Relaxed structures from a DFT study of Re on Ta's site in Ta2O5 (C2/c)

They can include metastable forms and reference structures, such as a clean host or a free molecule. Learned potentials proposed many of the starting structures, and made any amorphous part.

A periodic cell (O50ReTa19, charge +2), relaxed in r2SCAN:
70
Lattice="6.4114 -7.3006 0.0282 -7.7548 -2.4335 5.341 -5.068 -7.3006 -5.3974" pbc="T T T"
Ta -0.842 -13.366 -4.132
Ta -3.636 -10.923 -3.977
O -5.311 -6.736 -4.032
Re -3.633 -6.078 -3.913
O -1.778 -14.943 -3.374
O -1.784 -10.08 -3.374
O -4.302 -9.461 -2.852
O 2.155 -11.953 -2.819
O -0.756 -12.428 -2.563
O -7.189 -10.009 -2.576
O -0.779 -7.568 -2.558
O -3.299 -6.94 -2.078
O -3.272 -11.812 -2.04
O 3.13 -9.408 -2.005
Ta -7.853 -8.514 -1.467
Ta -1.415 -10.902 -1.431
O 0.364 -10.232 -1.353
O -6.08 -7.797 -1.378
Ta -1.412 -6.072 -1.431
Ta -4.243 -13.291 -1.299
O -6.06 -12.698 -1.341
Ta -4.312 -8.513 -1.266
Ta 2.121 -6.071 -1.276
O 0.345 -5.349 -1.345
Ta 2.139 -10.914 -1.192
O -2.507 -14.278 -0.692
O -8.896 -11.81 -0.707
O -2.452 -9.386 -0.709
O 3.956 -6.963 -0.674
O -2.45 -4.529 -0.702
O -4.965 -10.026 -0.183
O -4.964 -5.159 -0.188
O 1.442 -7.544 -0.121
O 1.446 -2.657 -0.137
O -4.975 -14.897 -0.039
O -7.82 -14.357 0.096
O -1.465 -11.913 0.116
O -7.91 -9.472 0.113
O -1.454 -7.042 0.124
O -1.447 -2.166 0.142
O -3.964 -2.785 0.646
O -3.974 -12.55 0.661
O -10.457 -9.973 0.733
O -3.954 -7.659 0.65
O 2.482 -5.201 0.709
Ta -8.481 -10.994 1.229
Ta -8.509 -6.106 1.213
O -6.738 -11.693 1.33
O -0.333 -9.255 1.33
Ta -2.104 -8.542 1.255
O -6.744 -6.825 1.299
O -0.323 -4.387 1.348
Ta -2.092 -3.679 1.251
Ta -4.952 -10.971 1.409
Ta 1.426 -8.52 1.437
Ta -4.962 -6.123 1.386
O -9.582 -7.673 1.936
O -3.133 -10.089 1.977
O -3.141 -5.206 1.991
O -5.65 -9.475 2.508
O -5.674 -4.599 2.482
O 0.76 -7.062 2.597
O -2.117 -7.558 2.81
O -8.532 -5.148 2.783
O -4.626 -6.951 3.349
O -4.631 -2.094 3.352
Ta -2.773 -10.94 3.935
Ta -2.78 -6.064 3.929
O -1.009 -10.22 4.03
Ta -5.643 -3.645 4.022

A periodic cell (O50ReTa19, atomic moments summing to 1.9 μB), relaxed in r2SCAN:
70
Lattice="6.4114 -7.3006 0.0282 -7.7548 -2.4335 5.341 -5.068 -7.3006 -5.3974" pbc="T T T"
Ta -0.73 -13.428 -4.122
O -5.378 -6.757 -4.053
Ta -3.628 -10.982 -3.974
Re -3.564 -6.059 -3.904
O -1.781 -14.961 -3.382
O -1.8 -10.077 -3.38
O 2.108 -11.926 -2.817
O -4.309 -9.485 -2.844
O -0.78 -12.428 -2.558
O -7.183 -10.009 -2.58
O -0.772 -7.561 -2.554
O -3.278 -6.957 -2.05
O -3.296 -11.834 -2.014
O 3.126 -9.397 -1.996
Ta -1.435 -10.936 -1.454
Ta -7.848 -8.503 -1.469
O 0.336 -10.224 -1.35
O -6.076 -7.792 -1.38
Ta -1.424 -6.063 -1.432
Ta -4.287 -13.369 -1.268
O -6.07 -12.687 -1.343
Ta -4.302 -8.507 -1.29
O 0.344 -5.353 -1.338
Ta 2.111 -10.929 -1.239
Ta 2.121 -6.064 -1.244
O -2.456 -14.256 -0.7
O -8.876 -11.817 -0.719
O -2.462 -9.384 -0.707
O 3.954 -6.957 -0.668
O -2.457 -4.526 -0.704
O -4.974 -10.003 -0.167
O -4.969 -5.137 -0.168
O -4.939 -14.909 -0.131
O 1.443 -7.57 -0.134
O 1.435 -2.699 -0.133
O -7.862 -14.332 0.102
O -1.452 -11.892 0.128
O -7.857 -9.464 0.104
O -1.445 -7.032 0.127
O -1.45 -2.166 0.133
O -10.378 -10.072 0.649
O -3.962 -12.518 0.676
O -3.955 -7.642 0.659
O 2.46 -5.212 0.694
O -3.959 -2.786 0.653
Ta -8.538 -10.962 1.217
Ta -2.121 -8.541 1.246
Ta -8.512 -6.089 1.213
Ta -2.112 -3.675 1.248
O -6.758 -11.671 1.313
O -0.34 -9.24 1.335
O -6.741 -6.807 1.309
O -0.341 -4.385 1.336
Ta -4.984 -10.969 1.403
Ta 1.434 -8.53 1.438
Ta -4.971 -6.096 1.41
O -9.512 -7.637 1.947
O -3.136 -10.08 1.984
O -3.131 -5.208 1.987
O -5.639 -9.472 2.531
O -5.641 -4.604 2.539
O 0.77 -7.044 2.558
O -2.119 -7.559 2.805
O -8.519 -5.132 2.79
O -4.622 -6.958 3.348
O -4.628 -2.09 3.353
Ta -2.786 -10.939 3.929
Ta -2.789 -6.065 3.94
O -1.02 -10.217 4.015
Ta -5.661 -3.614 4.102

A periodic cell (O50ReTa19, charge -2, atomic moments summing to 1.9 μB), relaxed in r2SCAN:
70
Lattice="6.4114 -7.3006 0.0282 -7.7548 -2.4335 5.341 -5.068 -7.3006 -5.3974" pbc="T T T"
Ta -0.656 -13.459 -4.153
O -5.351 -6.766 -4.021
Ta -3.642 -11.029 -3.949
Re -3.461 -6.1 -3.761
O -1.767 -14.965 -3.388
O -1.806 -10.087 -3.408
O -4.343 -9.511 -2.855
O 2.159 -11.891 -2.761
O -0.759 -12.431 -2.583
O -7.177 -10.009 -2.601
O -0.808 -7.581 -2.591
O -3.286 -11.838 -2.028
O 3.145 -9.372 -1.97
O -3.364 -7.036 -1.877
Ta -1.604 -6.062 -1.6
Ta -1.465 -10.966 -1.512
Ta -7.875 -8.492 -1.476
O -6.091 -12.655 -1.365
O 0.303 -10.202 -1.385
O -6.101 -7.797 -1.373
O 0.281 -5.403 -1.365
Ta -4.368 -8.589 -1.267
Ta -4.347 -13.458 -1.175
Ta 2.073 -10.901 -1.227
Ta 2.028 -6.031 -1.223
O -2.399 -14.229 -0.718
O -8.862 -11.835 -0.733
O -2.492 -9.423 -0.701
O 3.97 -6.946 -0.66
O -2.474 -4.508 -0.708
O -4.911 -14.853 -0.103
O -5.029 -10.034 -0.136
O 1.448 -7.58 -0.135
O -4.986 -5.109 -0.141
O 1.43 -2.716 -0.119
O -7.85 -14.33 0.095
O -1.395 -11.863 0.108
O -7.827 -9.481 0.088
O -1.47 -7.034 0.076
O -1.438 -2.155 0.117
O -10.322 -10.11 0.622
O -3.922 -12.475 0.677
O -3.994 -7.662 0.683
O 2.439 -5.222 0.676
O -3.958 -2.772 0.669
Ta -8.519 -10.985 1.181
Ta -2.084 -8.479 1.16
Ta -8.453 -6.022 1.201
Ta -2.112 -3.656 1.218
O -6.736 -11.691 1.337
O -0.331 -9.245 1.33
O -6.716 -6.803 1.318
O -0.354 -4.402 1.32
Ta -4.95 -6.094 1.423
Ta -4.963 -10.963 1.465
Ta 1.432 -8.506 1.463
O -9.424 -7.564 1.854
O -3.133 -10.059 1.991
O -3.126 -5.207 1.977
O -5.655 -9.472 2.551
O 0.771 -7.043 2.564
O -5.631 -4.596 2.559
O -2.116 -7.559 2.783
O -8.479 -5.087 2.793
O -4.641 -6.954 3.356
O -4.619 -2.094 3.353
Ta -2.774 -10.891 3.916
Ta -2.776 -6.089 3.913
O -1.001 -10.19 4.036
Ta -5.66 -3.628 4.147

A periodic cell (O50ReTa19, charge -4), relaxed in r2SCAN:
70
Lattice="6.4114 -7.3006 0.0282 -7.7548 -2.4335 5.341 -5.068 -7.3006 -5.3974" pbc="T T T"
Ta -0.638 -13.467 -4.156
O -5.341 -6.752 -3.975
Ta -3.658 -11.042 -3.915
Re -3.424 -6.091 -3.692
O -1.773 -14.961 -3.388
O -1.839 -10.092 -3.411
O -4.387 -9.534 -2.835
O 2.163 -11.885 -2.712
O -0.768 -12.434 -2.575
O -7.189 -10.012 -2.612
O -0.793 -7.603 -2.604
O -3.303 -11.837 -2.011
O 3.159 -9.349 -1.935
O -3.402 -7.084 -1.857
Ta -1.673 -6.077 -1.699
Ta -1.465 -10.963 -1.524
Ta -7.881 -8.501 -1.485
O -6.096 -12.667 -1.359
O 0.274 -10.18 -1.388
O -6.115 -7.796 -1.363
O 0.259 -5.395 -1.39
Ta 2.059 -10.89 -1.202
Ta -4.391 -8.608 -1.236
Ta 1.983 -6.025 -1.21
Ta -4.349 -13.475 -1.142
O -2.398 -14.226 -0.718
O -8.859 -11.856 -0.738
O -2.511 -9.43 -0.692
O 3.965 -6.939 -0.651
O -2.5 -4.506 -0.703
O -4.91 -14.834 -0.05
O -5.044 -10.049 -0.102
O 1.429 -7.577 -0.119
O -5.014 -5.091 -0.111
O 1.409 -2.713 -0.084
O -1.491 -7.047 0.049
O -7.843 -14.337 0.102
O -1.401 -11.852 0.106
O -7.81 -9.495 0.074
O -1.435 -2.153 0.118
O -10.276 -10.115 0.636
O -3.92 -12.472 0.7
O -4.011 -7.666 0.702
O 2.419 -5.225 0.682
O -3.964 -2.757 0.706
Ta -2.086 -8.453 1.131
Ta -8.518 -11 1.164
Ta -8.443 -6.003 1.208
Ta -2.117 -3.66 1.187
O -6.723 -11.719 1.342
O -0.341 -9.248 1.331
O -6.71 -6.806 1.324
O -0.371 -4.423 1.319
Ta -4.967 -10.98 1.502
Ta 1.419 -8.508 1.488
Ta -4.963 -6.075 1.452
O -9.419 -7.524 1.825
O -3.135 -10.061 2.003
O -3.119 -5.214 1.984
O -5.67 -9.479 2.57
O 0.751 -7.053 2.58
O -5.623 -4.595 2.593
O -2.116 -7.566 2.786
O -8.45 -5.069 2.81
O -4.649 -6.962 3.378
O -4.626 -2.088 3.374
Ta -2.776 -10.872 3.911
Ta -2.778 -6.101 3.906
O -0.998 -10.161 4.064
Ta -5.674 -3.622 4.206

A periodic cell (O50ReTa19, charge -3, atomic moments summing to 1 μB), relaxed in r2SCAN:
70
Lattice="6.4114 -7.3006 0.0282 -7.7548 -2.4335 5.341 -5.068 -7.3006 -5.3974" pbc="T T T"
Ta -0.637 -13.467 -4.154
O -5.335 -6.754 -3.989
Ta -3.648 -11.037 -3.942
Re -3.421 -6.087 -3.708
O -1.766 -14.963 -3.387
O -1.815 -10.097 -3.421
O -4.365 -9.522 -2.86
O 2.167 -11.869 -2.731
O -0.762 -12.434 -2.585
O -7.183 -10.014 -2.616
O -0.797 -7.608 -2.604
O -3.293 -11.837 -2.034
O 3.154 -9.359 -1.958
O -3.405 -7.063 -1.863
Ta -1.661 -6.071 -1.686
Ta -1.464 -10.963 -1.523
Ta -7.875 -8.501 -1.481
O -6.089 -12.666 -1.364
O 0.28 -10.184 -1.397
O -6.113 -7.8 -1.373
O 0.266 -5.407 -1.395
Ta -4.38 -8.608 -1.261
Ta -4.34 -13.467 -1.154
Ta 2.066 -10.88 -1.215
Ta 1.999 -6.022 -1.224
O -2.387 -14.223 -0.724
O -8.855 -11.849 -0.743
O -2.508 -9.428 -0.704
O 3.973 -6.944 -0.656
O -2.489 -4.504 -0.72
O -4.893 -14.841 -0.07
O -5.042 -10.05 -0.13
O 1.442 -7.579 -0.132
O -4.999 -5.091 -0.126
O 1.423 -2.716 -0.113
O -1.494 -7.044 0.046
O -7.843 -14.335 0.095
O -1.386 -11.849 0.103
O -7.812 -9.497 0.077
O -1.43 -2.153 0.113
O -10.285 -10.13 0.634
O -3.909 -12.467 0.681
O -4.009 -7.669 0.691
O 2.43 -5.224 0.671
O -3.953 -2.759 0.687
Ta -2.081 -8.458 1.132
Ta -8.51 -11.006 1.17
Ta -8.44 -6.002 1.199
Ta -2.113 -3.663 1.194
O -6.715 -11.711 1.342
O -0.331 -9.242 1.327
O -6.704 -6.8 1.32
O -0.358 -4.416 1.31
Ta -4.95 -6.086 1.431
Ta -4.958 -10.963 1.477
Ta 1.426 -8.5 1.47
O -9.407 -7.53 1.821
O -3.129 -10.058 1.994
O -3.116 -5.212 1.974
O -5.657 -9.473 2.553
O 0.766 -7.044 2.57
O -5.619 -4.592 2.578
O -2.113 -7.563 2.778
O -8.456 -5.073 2.801
O -4.642 -6.957 3.359
O -4.625 -2.09 3.36
Ta -2.77 -10.881 3.91
Ta -2.77 -6.1 3.906
O -0.995 -10.174 4.048
Ta -5.662 -3.62 4.175

A periodic cell (O50ReTa19, charge -1, atomic moments summing to 2.9 μB), relaxed in r2SCAN:
70
Lattice="6.4114 -7.3006 0.0282 -7.7548 -2.4335 5.341 -5.068 -7.3006 -5.3974" pbc="T T T"
Ta -0.707 -13.435 -4.135
O -5.386 -6.779 -4.072
Ta -3.631 -11 -3.953
Re -3.555 -6.083 -3.871
O -1.776 -14.961 -3.389
O -1.798 -10.079 -3.384
O 2.109 -11.887 -2.807
O -4.308 -9.479 -2.844
O -0.769 -12.438 -2.561
O -7.175 -10.005 -2.585
O -0.78 -7.556 -2.561
O -3.292 -11.836 -2.016
O 3.131 -9.377 -1.991
O -3.28 -6.956 -1.981
Ta -1.458 -10.965 -1.464
Ta -7.851 -8.496 -1.468
O -6.089 -12.644 -1.379
O 0.314 -10.228 -1.355
O -6.074 -7.792 -1.377
Ta -1.443 -6.064 -1.428
Ta 2.092 -10.926 -1.255
Ta -4.299 -8.507 -1.284
O 0.337 -5.359 -1.339
Ta -4.339 -13.434 -1.233
Ta 2.113 -6.06 -1.241
O -2.431 -14.251 -0.699
O -8.867 -11.825 -0.729
O -2.461 -9.39 -0.698
O 3.956 -6.953 -0.673
O -2.458 -4.519 -0.701
O -4.959 -14.861 -0.17
O -4.974 -9.996 -0.155
O -4.976 -5.129 -0.155
O 1.448 -7.577 -0.143
O 1.436 -2.708 -0.122
O -7.86 -14.328 0.098
O -1.443 -11.892 0.136
O -7.835 -9.464 0.099
O -1.433 -7.031 0.135
O -1.446 -2.161 0.132
O -10.338 -10.101 0.604
O -3.952 -12.505 0.677
O -3.953 -7.641 0.671
O 2.453 -5.215 0.686
O -3.954 -2.78 0.662
Ta -8.554 -10.958 1.208
Ta -2.118 -8.547 1.24
Ta -8.516 -6.093 1.211
Ta -2.12 -3.669 1.246
O -6.759 -11.669 1.305
O -0.337 -9.242 1.337
O -6.743 -6.81 1.316
O -0.347 -4.382 1.326
Ta -4.99 -10.975 1.408
Ta 1.437 -8.522 1.444
Ta -4.974 -6.092 1.414
O -3.131 -10.078 1.987
O -9.507 -7.631 1.954
O -3.13 -5.21 1.982
O -5.64 -9.469 2.531
O 0.772 -7.037 2.537
O -5.633 -4.606 2.545
O -2.117 -7.562 2.801
O -8.515 -5.132 2.791
O -4.625 -6.961 3.349
O -4.619 -2.093 3.345
Ta -2.788 -10.94 3.926
Ta -2.781 -6.062 3.932
O -1.018 -10.219 4.009
Ta -5.66 -3.615 4.124

A periodic cell (O50ReTa19, charge +1, atomic moments summing to 1 μB), relaxed in r2SCAN:
70
Lattice="6.4114 -7.3006 0.0282 -7.7548 -2.4335 5.341 -5.068 -7.3006 -5.3974" pbc="T T T"
Ta -0.764 -13.408 -4.117
Ta -3.628 -10.953 -3.994
O -5.339 -6.774 -4.03
Re -3.604 -6.077 -3.911
O -1.782 -14.947 -3.379
O -1.794 -10.08 -3.38
O -4.298 -9.469 -2.854
O 2.096 -11.934 -2.821
O -0.778 -12.429 -2.554
O -7.185 -10.007 -2.578
O -0.786 -7.563 -2.554
O -3.298 -6.935 -2.095
O -3.288 -11.81 -2.035
O 3.129 -9.403 -2.004
Ta -7.85 -8.511 -1.471
Ta -1.412 -10.909 -1.442
O -6.077 -7.793 -1.381
Ta -1.406 -6.06 -1.432
Ta -4.239 -13.297 -1.3
O -6.056 -12.709 -1.331
O 0.35 -10.216 -1.343
Ta -4.307 -8.516 -1.279
O 0.349 -5.344 -1.336
Ta 2.128 -10.934 -1.24
Ta 2.13 -6.063 -1.25
O -2.491 -14.266 -0.691
O -8.882 -11.821 -0.715
O -2.458 -9.38 -0.713
O 3.956 -6.961 -0.664
O -2.455 -4.528 -0.703
O -4.971 -10.016 -0.18
O -4.966 -5.142 -0.175
O 1.429 -2.703 -0.163
O 1.439 -7.549 -0.117
O -4.93 -14.911 -0.037
O -7.827 -14.36 0.102
O -1.468 -11.902 0.118
O -7.882 -9.46 0.109
O -1.455 -7.035 0.121
O -1.446 -2.169 0.133
O -3.957 -7.644 0.646
O -3.978 -12.54 0.667
O -10.421 -10.065 0.661
O 2.483 -5.205 0.705
O -3.959 -2.782 0.657
Ta -8.532 -10.969 1.218
Ta -2.117 -8.539 1.249
Ta -8.512 -6.1 1.215
Ta -2.104 -3.678 1.248
O -6.758 -11.666 1.317
O -0.34 -9.243 1.33
O -6.744 -6.813 1.304
O -0.332 -4.384 1.348
Ta -4.979 -10.967 1.407
Ta 1.434 -8.538 1.433
Ta -4.968 -6.099 1.402
O -9.554 -7.655 1.949
O -3.14 -10.082 1.978
O -3.128 -5.211 1.992
O -5.645 -9.474 2.529
O -5.647 -4.602 2.518
O 0.763 -7.065 2.602
O -2.116 -7.561 2.808
O -8.525 -5.136 2.784
O -4.617 -6.957 3.352
O -4.628 -2.09 3.356
Ta -2.781 -10.938 3.931
Ta -2.781 -6.069 3.94
O -1.017 -10.211 4.019
Ta -5.655 -3.622 4.076

A periodic cell (O120ReTa47, charge +2), relaxed in r2SCAN:
168
Lattice="-12.8228 0 -0.0563 -3.7247 7.3006 -10.7666 -3.7247 -7.3006 -10.7666" pbc="T T T"
O -17.902 -0.237 -20.784
O -7.682 0.549 -20.158
O -10.554 -0.344 -19.551
O -13.065 0.279 -19.026
O -15.977 -0.263 -18.745
O -18.496 0.378 -18.26
O -12.061 -2.077 -18.175
Ta -10.22 -1.207 -17.585
Ta -16.61 1.238 -17.621
O -14.849 1.956 -17.552
O -8.445 -0.487 -17.515
Ta -13.068 1.242 -17.458
Ta -6.682 -1.22 -17.394
O -17.656 -2.079 -16.889
O -11.243 0.352 -16.863
O -17.654 2.776 -16.903
O -13.762 -0.257 -16.357
O -7.354 -2.706 -16.296
O -7.343 2.155 -16.313
O -16.641 0.271 -16.065
O -10.223 -2.16 -16.014
O -10.228 2.713 -16.034
O -12.74 -2.762 -15.488
O -6.323 -0.339 -15.476
O -12.736 2.09 -15.506
Ta -10.907 -3.665 -14.906
Ta -17.311 -1.236 -14.937
Ta -10.891 1.208 -14.913
O -15.526 2.919 -14.86
Ta -17.294 3.627 -14.941
O -9.129 -4.369 -14.802
O -15.529 -1.929 -14.846
Ta -13.759 -1.204 -14.788
O -9.121 0.497 -14.821
Ta -13.745 3.619 -14.776
Ta -7.352 -3.672 -14.718
Ta -7.344 1.202 -14.728
O -11.911 -0.337 -14.173
O -5.504 2.094 -14.155
O -11.936 4.541 -14.171
O -5.499 -2.78 -14.139
O -14.418 0.285 -13.652
O -14.468 5.144 -13.677
O -14.44 -4.615 -13.587
O -8.007 -2.162 -13.609
O -8.016 2.707 -13.622
O -17.315 -5.138 -13.372
O -17.311 -0.261 -13.375
O -17.311 4.601 -13.38
O -10.915 -2.689 -13.337
O -10.911 2.185 -13.349
O -7.002 -4.522 -12.771
O -13.419 -2.058 -12.824
O -6.995 0.351 -12.79
O -13.421 2.8 -12.814
O -7.004 5.215 -12.79
Ta -11.582 -6.073 -12.225
Ta -5.148 -3.635 -12.204
Ta -11.537 -1.161 -12.237
Ta -5.156 1.246 -12.199
O -16.203 1.951 -12.168
Ta -11.581 3.681 -12.229
Ta -5.167 6.099 -12.204
Ta -8.027 -6.069 -12.056
O -9.809 -5.366 -12.111
Ta -14.37 -3.543 -12.091
O -16.189 -2.958 -12.132
O -9.775 -0.476 -12.127
Ta -14.429 1.245 -12.077
O -9.802 4.381 -12.135
Ta -14.449 6.078 -12.125
Ta -7.994 -1.192 -12.042
Ta -8.024 3.668 -12.05
O -12.639 -4.53 -11.477
O -6.17 -2.096 -11.457
O -12.582 0.358 -11.498
O -6.178 2.786 -11.465
O -12.615 5.246 -11.466
O -15.093 -0.27 -10.966
O -8.687 -2.699 -10.931
O -8.687 2.172 -10.929
O -15.093 4.646 -10.93
O -8.684 7.037 -10.924
O -15.105 -5.17 -10.82
O -11.595 -2.163 -10.674
O -11.585 2.718 -10.662
O -11.638 -7.03 -10.641
O -5.114 -4.625 -10.635
O -5.161 0.274 -10.634
O -5.164 5.146 -10.628
O -7.653 -5.208 -10.079
O -14.107 -2.803 -10.125
O -7.67 -0.341 -10.097
O -14.088 2.097 -10.132
O -7.668 4.523 -10.102
Ta -12.237 -3.648 -9.553
Ta -5.905 -6.056 -9.527
O -10.469 -4.369 -9.453
Ta -5.83 -1.218 -9.51
O -10.469 0.504 -9.455
Ta -12.246 1.206 -9.544
Ta -5.829 3.631 -9.516
Ta -12.191 6.033 -9.528
O -4.057 -1.937 -9.421
Ta -15.111 -1.217 -9.388
Ta -8.69 1.207 -9.359
O -4.051 2.932 -9.428
Ta -15.101 3.634 -9.38
O -10.446 5.346 -9.43
Ta -8.659 6.063 -9.358
Re -15.11 -6.086 -9.328
Ta -8.703 -3.628 -9.347
O -13.307 -5.231 -8.829
O -6.852 -2.773 -8.776
O -13.261 -0.346 -8.811
O -6.849 2.094 -8.773
O -13.259 4.533 -8.806
O -2.917 -4.648 -8.224
O -9.366 -2.15 -8.242
O -2.952 0.275 -8.217
O -9.357 2.706 -8.235
O -2.947 5.142 -8.209
O -5.815 -5.13 -7.953
O -12.255 -2.706 -7.978
O -12.25 2.173 -7.976
O -5.836 -0.262 -7.937
O -5.835 4.603 -7.947
O -8.323 -4.51 -7.419
O -14.763 -2.098 -7.449
O -8.347 0.354 -7.408
O -14.758 2.788 -7.442
Ta -12.92 -1.187 -6.862
Ta -12.911 3.669 -6.852
Ta -6.509 -3.608 -6.825
O -4.711 -2.934 -6.762
O -11.144 -0.486 -6.766
Ta -6.506 1.245 -6.826
O -11.136 4.382 -6.765
Ta -9.368 -1.175 -6.666
O -4.729 1.948 -6.732
Ta -9.359 3.677 -6.671
Ta -2.942 -3.608 -6.593
Ta -2.954 1.247 -6.646
O -7.518 -2.076 -6.088
O -13.936 0.348 -6.124
O -7.525 2.787 -6.078
O -10.024 -2.699 -5.566
O -3.621 -0.266 -5.533
O -10.039 2.185 -5.538
O -12.927 -2.167 -5.3
O -6.516 0.281 -5.251
O -12.921 2.706 -5.285
O -2.614 -2.788 -4.726
O -9.026 -0.336 -4.721
O -2.61 2.09 -4.697
Ta -13.591 1.198 -4.176
O -5.405 -1.935 -4.057
Ta -7.177 -1.221 -4.143
O -11.814 0.494 -4.08
Ta -3.629 -1.223 -3.961
Ta -10.043 1.207 -3.983
O -1.792 -0.345 -3.386
O -8.203 2.094 -3.382
O -4.309 0.276 -2.856
O -7.19 -0.267 -2.559
O -9.708 0.344 -2.018
O -12.493 -0.481 -1.387
O -2.456 0.35 -0.696

A periodic cell (O120ReTa47, atomic moments summing to 1.9 μB), relaxed in r2SCAN:
168
Lattice="-12.8228 0 -0.0563 -3.7247 7.3006 -10.7666 -3.7247 -7.3006 -10.7666" pbc="T T T"
O -17.824 -0.332 -20.874
O -7.757 0.537 -20.196
O -10.574 -0.356 -19.543
O -13.085 0.272 -19.005
O -15.978 -0.264 -18.735
O -12.077 -2.088 -18.176
O -18.485 0.35 -18.235
Ta -10.238 -1.198 -17.601
Ta -16.628 1.241 -17.621
O -8.46 -0.49 -17.511
O -14.862 1.949 -17.528
Ta -6.69 -1.201 -17.421
Ta -13.083 1.239 -17.437
O -17.665 -2.08 -16.896
O -11.251 0.348 -16.855
O -17.66 2.775 -16.893
O -7.35 -2.7 -16.301
O -13.762 -0.267 -16.323
O -7.345 2.162 -16.306
O -16.648 0.27 -16.061
O -10.238 -2.165 -16.032
O -10.234 2.702 -16.026
O -12.749 -2.78 -15.493
O -6.335 -0.341 -15.478
O -12.748 2.092 -15.489
Ta -10.906 -3.669 -14.915
Ta -17.322 -1.237 -14.945
Ta -10.907 1.207 -14.908
Ta -17.317 3.632 -14.943
O -9.129 -4.372 -14.822
O -15.545 -1.94 -14.849
Ta -13.768 -1.237 -14.758
O -9.13 0.496 -14.821
O -15.541 2.928 -14.847
Ta -7.352 -3.669 -14.73
Ta -7.353 1.199 -14.73
Ta -13.766 3.641 -14.749
O -5.511 -2.777 -14.152
O -11.926 -0.344 -14.175
O -5.512 2.089 -14.152
O -11.924 4.525 -14.169
O -14.43 -4.611 -13.624
O -8.02 -2.163 -13.616
O -14.434 0.265 -13.64
O -8.021 2.702 -13.615
O -14.434 5.138 -13.624
O -17.32 -5.134 -13.376
O -17.321 -0.267 -13.378
O -17.323 4.598 -13.375
O -10.909 -2.698 -13.347
O -10.912 2.171 -13.338
O -7.005 -4.518 -12.786
O -13.422 -2.095 -12.805
O -7.006 0.346 -12.787
O -13.418 2.782 -12.804
O -7.008 5.211 -12.785
Ta -11.57 -6.068 -12.228
Ta -5.165 -3.634 -12.197
Ta -11.573 -1.191 -12.236
Ta -5.166 1.237 -12.203
O -16.211 1.941 -12.166
Ta -11.582 3.678 -12.221
Ta -5.169 6.103 -12.199
O -9.797 -5.359 -12.136
Ta -14.419 -3.635 -12.059
O -16.201 -2.948 -12.141
O -9.798 -0.49 -12.14
Ta -14.435 1.236 -12.073
O -9.802 4.376 -12.134
Ta -14.449 6.119 -12.058
Ta -8.019 -6.061 -12.037
Ta -8.021 -1.199 -12.045
Ta -8.026 3.669 -12.044
O -12.588 -4.521 -11.487
O -6.179 -2.082 -11.465
O -12.593 0.349 -11.493
O -6.184 2.779 -11.464
O -12.6 5.221 -11.477
O -15.102 -0.271 -10.958
O -15.11 4.603 -10.951
O -15.088 -5.167 -10.918
O -8.688 -2.7 -10.931
O -8.694 2.164 -10.929
O -8.692 7.033 -10.927
O -11.579 -7.029 -10.657
O -11.576 -2.156 -10.664
O -11.582 2.706 -10.657
O -5.168 -4.593 -10.635
O -5.166 0.271 -10.635
O -5.17 5.135 -10.631
O -7.672 -5.208 -10.105
O -14.087 -2.785 -10.118
O -7.676 -0.345 -10.1
O -14.091 2.085 -10.127
O -7.681 4.519 -10.098
Ta -5.791 -6.125 -9.517
O -10.459 -4.373 -9.454
Ta -12.227 -3.656 -9.546
Ta -5.834 -1.234 -9.517
O -10.472 0.493 -9.453
Ta -12.248 1.198 -9.544
Ta -5.839 3.631 -9.515
Ta -12.253 6.07 -9.54
Ta -8.68 -3.675 -9.366
O -4.058 -1.942 -9.423
Ta -15.105 -1.234 -9.389
Ta -8.695 1.197 -9.36
O -4.063 2.924 -9.426
Ta -15.109 3.628 -9.39
O -10.473 5.371 -9.447
Ta -8.692 6.069 -9.358
Re -15.037 -6.063 -9.33
O -13.231 -5.204 -8.815
O -6.849 -2.776 -8.781
O -13.264 -0.346 -8.807
O -6.856 2.087 -8.779
O -13.271 4.524 -8.805
O -2.954 -4.625 -8.22
O -9.357 -2.168 -8.244
O -2.951 0.266 -8.216
O -9.365 2.7 -8.242
O -2.962 5.13 -8.216
O -12.239 -2.697 -7.972
O -12.252 2.167 -7.976
O -5.837 -5.133 -7.947
O -5.837 -0.265 -7.95
O -5.841 4.594 -7.944
O -8.349 -4.52 -7.411
O -14.758 -2.096 -7.446
O -8.348 0.346 -7.413
O -14.762 2.779 -7.441
Ta -12.914 -1.196 -6.859
Ta -12.922 3.671 -6.861
Ta -6.498 -3.645 -6.839
O -11.139 -0.494 -6.766
Ta -6.509 1.235 -6.832
O -11.145 4.374 -6.766
O -4.723 -2.927 -6.747
Ta -9.36 -1.204 -6.678
O -4.731 1.941 -6.739
Ta -9.369 3.668 -6.674
Ta -2.952 -3.629 -6.642
Ta -2.955 1.236 -6.648
O -7.522 -2.091 -6.094
O -13.937 0.345 -6.123
O -7.527 2.78 -6.093
O -10.036 -2.699 -5.553
O -10.037 2.166 -5.553
O -3.625 -0.269 -5.532
O -12.924 -2.166 -5.293
O -6.511 0.27 -5.263
O -12.927 2.704 -5.293
O -2.614 -2.783 -4.716
O -9.02 -0.346 -4.727
O -2.611 2.087 -4.702
Ta -7.18 -1.238 -4.151
Ta -13.592 1.197 -4.175
O -5.403 -1.941 -4.056
O -11.815 0.493 -4.084
Ta -3.63 -1.231 -3.962
Ta -10.038 1.196 -3.987
O -1.787 -0.348 -3.384
O -8.196 2.088 -3.408
O -4.293 0.268 -2.841
O -7.183 -0.27 -2.58
O -9.695 0.35 -2.033
O -12.496 -0.486 -1.408
O -2.458 0.346 -0.697
